Relaxed surfaces of AsSi2Ni9 (P-3m1)

Miller indices refer to the conventional cell with roughly a = 5.0 Å, c = 6.1 Å. A slab's termination, or an adsorbate's site, needn't be the most stable one. Unless it was free, the lattice is the bulk crystal's, which may come from another functional.

A (0001) slab (2 As, 18 Ni and 4 Si atoms), relaxed in r2SCAN with the first 12 atoms held:
24
Lattice="4.9402 0 0 -2.4701 4.2783 0 0 0 24.0555" pbc="T T F"
Si 0 2.852 5.743
Ni 1.25 0.721 5.777
Ni 3.691 0.721 5.777
Ni 2.47 2.835 5.777
Ni 0 1.435 7.738
Si 2.47 1.426 7.711
Ni -1.227 3.561 7.738
Ni 1.227 3.561 7.738
As 0 0 9.77
Ni 2.47 0 9.77
Ni -1.235 2.139 9.77
Ni 1.235 2.139 9.77
Ni 1.249 0.721 11.811
Ni 3.691 0.721 11.811
Ni 2.47 2.836 11.811
Si 0 2.852 11.79
Ni 0 1.435 13.781
Si 2.47 1.426 13.81
Ni -1.227 3.561 13.781
Ni 1.227 3.561 13.781
Ni 2.47 0.017 15.764
Ni 1.25 2.13 15.764
Ni 3.69 2.13 15.764
As 0 0 15.917

A (0001) slab with H2O added as an adsorbate (6 As, 2 H, 54 Ni, 1 O and 12 Si atoms), relaxed in r2SCAN with the first 36 atoms held:
75
Lattice="0 8.5566 0 -7.4102 4.2783 0 0 0 24.0555" pbc="T T F"
As 0 0 5.642
As -2.47 4.278 5.642
As -4.94 8.557 5.642
Ni -3.69 2.13 5.794
Ni -1.25 2.13 5.794
Ni -4.94 4.296 5.794
Ni 0 4.296 5.794
Ni -6.16 6.409 5.794
Ni -3.72 6.409 5.794
Ni -1.22 6.409 5.794
Ni -2.47 8.574 5.794
Ni -6.19 10.687 5.794
Si -2.47 1.426 7.749
Si -4.94 5.704 7.749
Si 0 5.704 7.749
Ni 0 1.435 7.778
Ni -6.167 3.561 7.778
Ni -3.713 3.561 7.778
Ni -1.227 3.561 7.778
Ni -2.47 5.713 7.778
Ni -6.183 7.839 7.778
Ni -3.697 7.839 7.778
Ni -1.243 7.839 7.778
Ni -4.94 9.992 7.778
Ni -1.247 0.72 9.748
Ni -2.47 2.838 9.748
Ni -6.163 4.999 9.748
Ni -3.718 4.999 9.748
Ni -1.223 4.999 9.748
Ni -4.94 7.116 9.748
Ni 0 7.116 9.748
Ni -6.188 9.277 9.748
Ni -3.693 9.277 9.748
Si -4.94 2.852 9.77
Si 0 2.852 9.77
Si -2.47 7.131 9.77
Ni -1.218 2.126 11.78
Ni -3.676 2.15 11.825
As -7.401 4.274 11.765
Ni -4.92 4.272 11.79
As -2.465 4.275 11.779
Ni -6.152 6.405 11.807
Ni -3.689 6.402 11.792
Ni -1.23 6.387 11.828
Ni -7.393 8.548 11.779
As -4.933 8.55 11.763
Ni -2.459 8.549 11.777
Ni -6.163 10.689 11.776
Si -2.464 1.427 13.84
Ni -0.014 1.447 13.821
Ni -1.264 3.578 13.781
Si -4.934 5.701 13.841
Ni -6.203 7.848 13.819
Ni -1.248 7.847 13.815
Ni -3.707 7.86 13.789
Si -7.409 9.976 13.839
Ni -4.946 9.991 13.81
Ni -6.191 12.114 13.786
Ni -3.755 3.602 13.892
Ni -2.525 5.731 13.897
Ni -6.136 4.977 15.739
Ni -4.918 7.106 15.737
Ni -1.217 0.71 15.795
Ni -2.431 2.803 15.77
Ni -1.166 4.974 15.769
Si -7.399 7.12 15.803
Si -2.426 7.169 15.791
Ni -6.16 9.257 15.792
Ni -3.66 9.262 15.771
Si -4.95 11.343 15.776
Ni -7.386 11.374 15.768
Ni -3.648 4.973 15.951
O -3.8 5.044 18.034
H -4.598 5.571 18.186
H -4.021 4.149 18.323

A (0001) slab with H2O added as an adsorbate (6 As, 2 H, 54 Ni, 1 O and 12 Si atoms), relaxed in r2SCAN with the first 36 atoms held:
75
Lattice="0 8.5566 0 -7.4102 4.2783 0 0 0 24.0555" pbc="T T F"
Si -4.94 2.852 5.743
Si 0 2.852 5.743
Si -2.47 7.131 5.743
Ni -1.25 0.721 5.777
Ni -2.47 2.835 5.777
Ni -6.161 5 5.777
Ni -3.72 5 5.777
Ni -1.22 5 5.777
Ni -4.94 7.114 5.777
Ni 0 7.114 5.777
Ni -6.19 9.278 5.777
Ni -3.691 9.278 5.777
Si -2.47 1.426 7.711
Ni 0 1.435 7.738
Ni -6.167 3.561 7.738
Ni -3.713 3.561 7.738
Ni -1.227 3.561 7.738
Si -4.94 5.704 7.711
Ni -2.47 5.714 7.738
Si 0 5.704 7.711
Ni -6.183 7.839 7.738
Ni -3.697 7.839 7.738
Ni -1.243 7.839 7.738
Ni -4.94 9.992 7.738
As 0 0 9.77
Ni -3.705 2.139 9.77
Ni -1.235 2.139 9.77
Ni -4.94 4.278 9.77
As -2.47 4.278 9.77
Ni 0 4.278 9.77
Ni -6.175 6.417 9.77
Ni -3.705 6.417 9.77
Ni -1.235 6.417 9.77
As -4.94 8.557 9.77
Ni -2.47 8.557 9.77
Ni -6.175 10.696 9.77
Ni -1.239 0.725 11.8
Si 0 2.849 11.78
Ni -6.155 4.953 11.807
Ni -3.713 4.992 11.808
Ni -1.211 4.953 11.791
Ni -4.966 7.086 11.829
Si -2.475 7.127 11.777
Ni -3.68 9.229 11.793
Ni -6.174 9.279 11.79
Si -4.943 11.409 11.796
Ni -2.519 2.814 11.853
Ni -0.013 7.093 11.855
Ni -7.377 5.743 13.745
Ni -2.408 5.747 13.723
Ni -4.886 10.032 13.723
Ni -1.258 3.532 13.793
Si -4.954 5.684 13.81
Ni -3.737 7.813 13.792
Ni -6.203 7.902 13.778
Ni -1.271 7.897 13.796
Si -7.405 9.964 13.8
Si -2.481 9.963 13.808
Ni -3.744 3.659 13.862
Ni -6.188 12.12 13.853
Ni -3.671 6.243 15.716
Ni -6.119 6.426 15.727
Ni -1.176 6.403 15.746
Ni -6.141 10.509 15.737
Ni -1.216 2.002 15.758
Ni -3.652 2.123 15.751
Ni -0.057 4.225 15.783
Ni -2.561 8.502 15.79
Ni -5.07 4.176 15.935
As -2.415 4.211 15.89
As -0.06 8.499 15.879
As -4.929 8.476 15.958
O -4.998 4.25 18.103
H -4.699 5.158 18.243
H -4.259 3.69 18.372

A (0001) slab with NH3 added as an adsorbate (6 As, 3 H, 1 N, 54 Ni and 12 Si atoms), relaxed in r2SCAN with the first 36 atoms held:
76
Lattice="0 8.5566 0 -7.4102 4.2783 0 0 0 24.0555" pbc="T T F"
As 0 0 5.642
As -2.47 4.278 5.642
As -4.94 8.557 5.642
Ni -3.69 2.13 5.794
Ni -1.25 2.13 5.794
Ni -4.94 4.296 5.794
Ni 0 4.296 5.794
Ni -6.16 6.409 5.794
Ni -3.72 6.409 5.794
Ni -1.22 6.409 5.794
Ni -2.47 8.574 5.794
Ni -6.19 10.687 5.794
Si -2.47 1.426 7.749
Si -4.94 5.704 7.749
Si 0 5.704 7.749
Ni 0 1.435 7.778
Ni -6.167 3.561 7.778
Ni -3.713 3.561 7.778
Ni -1.227 3.561 7.778
Ni -2.47 5.713 7.778
Ni -6.183 7.839 7.778
Ni -3.697 7.839 7.778
Ni -1.243 7.839 7.778
Ni -4.94 9.992 7.778
Ni -1.247 0.72 9.748
Ni -2.47 2.838 9.748
Ni -6.163 4.999 9.748
Ni -3.718 4.999 9.748
Ni -1.223 4.999 9.748
Ni -4.94 7.116 9.748
Ni 0 7.116 9.748
Ni -6.188 9.277 9.748
Ni -3.693 9.277 9.748
Si -4.94 2.852 9.77
Si 0 2.852 9.77
Si -2.47 7.131 9.77
Ni -1.216 2.125 11.78
Ni -3.674 2.152 11.829
As -7.401 4.274 11.761
Ni -4.919 4.272 11.791
As -2.466 4.276 11.773
Ni -6.151 6.404 11.811
Ni -3.689 6.402 11.791
Ni -1.23 6.384 11.829
Ni -7.388 8.547 11.78
Ni -2.459 8.548 11.775
As -4.932 8.55 11.761
Ni -6.163 10.69 11.775
Si -2.467 1.43 13.836
Ni -0.019 1.451 13.827
Ni -1.273 3.587 13.774
Si -4.94 5.704 13.835
Si -0.002 5.7 13.836
Ni -6.206 7.848 13.827
Ni -1.249 7.848 13.811
Ni -3.709 7.865 13.785
Ni -4.951 9.993 13.811
Ni -6.196 12.115 13.785
Ni -3.766 3.611 13.903
Ni -2.54 5.734 13.903
Ni -6.138 4.979 15.735
Ni -4.911 7.104 15.735
Ni -1.218 0.711 15.796
Ni -2.428 2.802 15.766
Ni -1.17 4.98 15.766
Si -7.409 7.13 15.798
Si -2.416 7.178 15.773
Ni -6.165 9.256 15.796
Ni -3.662 9.266 15.77
Si -4.954 11.339 15.773
Ni -7.386 11.373 15.77
Ni -3.655 4.962 15.998
N -3.791 5.041 17.984
H -4.628 5.524 18.296
H -3.806 4.1 18.363
H -2.983 5.524 18.363

A (0001) slab with NH3 added as an adsorbate (6 As, 3 H, 1 N, 54 Ni and 12 Si atoms), relaxed in r2SCAN with the first 36 atoms held:
76
Lattice="0 8.5566 0 -7.4102 4.2783 0 0 0 24.0555" pbc="T T F"
Si -4.94 2.852 5.743
Si 0 2.852 5.743
Si -2.47 7.131 5.743
Ni -1.25 0.721 5.777
Ni -2.47 2.835 5.777
Ni -6.161 5 5.777
Ni -3.72 5 5.777
Ni -1.22 5 5.777
Ni -4.94 7.114 5.777
Ni 0 7.114 5.777
Ni -6.19 9.278 5.777
Ni -3.691 9.278 5.777
Si -2.47 1.426 7.711
Ni 0 1.435 7.738
Ni -6.167 3.561 7.738
Ni -3.713 3.561 7.738
Ni -1.227 3.561 7.738
Si -4.94 5.704 7.711
Ni -2.47 5.714 7.738
Si 0 5.704 7.711
Ni -6.183 7.839 7.738
Ni -3.697 7.839 7.738
Ni -1.243 7.839 7.738
Ni -4.94 9.992 7.738
As 0 0 9.77
Ni -3.705 2.139 9.77
Ni -1.235 2.139 9.77
Ni -4.94 4.278 9.77
As -2.47 4.278 9.77
Ni 0 4.278 9.77
Ni -6.175 6.417 9.77
Ni -3.705 6.417 9.77
Ni -1.235 6.417 9.77
As -4.94 8.557 9.77
Ni -2.47 8.557 9.77
Ni -6.175 10.696 9.77
Ni -1.274 0.736 11.831
Si -4.938 2.851 11.79
Ni -2.498 2.851 11.808
Si -0.002 2.851 11.771
Ni -6.185 5.012 11.791
Ni -1.24 5.009 11.793
Ni -4.959 7.126 11.792
Si -2.471 7.132 11.771
Ni -0.024 7.129 11.79
Ni -3.717 9.293 11.809
Ni -3.751 4.99 11.863
Ni -6.197 9.311 11.862
Ni -1.185 3.556 13.725
Ni -3.675 7.801 13.725
Ni -6.12 12.087 13.709
Si -2.482 1.432 13.793
Ni -7.394 5.69 13.791
Si -4.964 5.705 13.8
Ni -2.453 5.704 13.794
Si -0.014 5.723 13.8
Ni -6.169 7.83 13.793
Ni -1.218 7.837 13.789
Ni -3.658 3.517 13.883
Ni -4.873 9.964 13.883
Ni -1.329 2.18 15.711
Ni -5.047 4.347 15.74
Ni -2.558 8.616 15.71
Ni -6.286 10.747 15.74
Ni -0.068 4.342 15.751
Ni -6.247 6.438 15.798
Ni -3.794 6.439 15.752
Ni -1.287 6.472 15.798
As -2.503 4.369 15.867
As -5.037 8.537 15.866
As -0.084 8.603 15.949
Ni -3.826 2.211 16.022
N -3.778 10.732 18.046
H -3.759 3.116 18.427
H -2.954 10.239 18.373
H -4.599 10.264 18.417
